Relaxed structures: RaPdO3

In RaPdO3, a fraction x of the Ra atoms was replaced by Sr. Every composition used one cell of 10 atoms with 2 of these sites, and the atoms and the lattice relaxed.

RaPdO3 (P63mc), relaxed in r2SCAN+D3(BJ) (our DFT code):
{"group": "P6_3mc", "cell": {"a": 5.823, "c": 5.299}, "sites": [["O", "6c", 0.1505, 0.301, 0.4302], ["Pd", "2a", 0, 0, 0.1813], ["Ra", "2b", "1/3", "2/3", 0.0066]]}

RaPdO3 (P63mc), relaxed in TM (VASP):
{"group": "P6_3mc", "cell": {"a": 5.811, "c": 5.275}, "sites": [["O", "6c", 0.1532, 0.3064, 0.4349], ["Pd", "2a", 0, 0, 0.1857], ["Ra", "2b", "1/3", "2/3", 0.988]]}

RaSrPd2O6 (P3m1), relaxed in PBEsol (our DFT code):
{"group": "P3m1", "cell": {"a": 5.654, "c": 5.344}, "sites": [["O", "3d", 0.1537, 0.3075, 0.4161], ["O", "3d", 0.3043, 0.1521, 0.9224], ["Pd", "1a", 0, 0, 0.1712], ["Pd", "1a", 0, 0, 0.6719], ["Ra", "1c", "2/3", "1/3", 0.5268], ["Sr", "1b", "1/3", "2/3", 0.0718]]}

RaSrPd2O6 (P3m1), relaxed in r2SCAN+D3(BJ) (our DFT code):
{"group": "P3m1", "cell": {"a": 5.675, "c": 5.308}, "sites": [["O", "3d", 0.1544, 0.3089, 0.4191], ["O", "3d", 0.306, 0.153, 0.9257], ["Pd", "1a", 0, 0, 0.1744], ["Pd", "1a", 0, 0, 0.6751], ["Ra", "1c", "2/3", "1/3", 0.5136], ["Sr", "1b", "1/3", "2/3", 0.0595]]}

RaSrPd2O6 (P3m1), relaxed in TM (VASP):
{"group": "P3m1", "cell": {"a": 5.665, "c": 5.301}, "sites": [["O", "3d", 0.1567, 0.3135, 0.4225], ["O", "3d", 0.3107, 0.1553, 0.929], ["Pd", "1a", 0, 0, 0.1777], ["Pd", "1a", 0, 0, 0.678], ["Ra", "1c", "2/3", "1/3", 0.5028], ["Sr", "1b", "1/3", "2/3", 0.0438]]}

SrPdO3 (P63mc), relaxed in r2SCAN (our DFT code):
{"group": "P6_3mc", "cell": {"a": 5.5, "c": 5.32}, "sites": [["O", "6c", 0.1576, 0.3153, 0.419], ["Pd", "2a", 0, 0, 0.1722], ["Sr", "2b", "1/3", "2/3", 0.0492]]}

SrPdO3 (P63mc), relaxed in r2SCAN+D3(BJ) (our DFT code):
{"group": "P6_3mc", "cell": {"a": 5.46, "c": 5.301}, "sites": [["O", "6c", 0.1588, 0.3176, 0.4205], ["Pd", "2a", 0, 0, 0.1736], ["Sr", "2b", "1/3", "2/3", 0.0435]]}
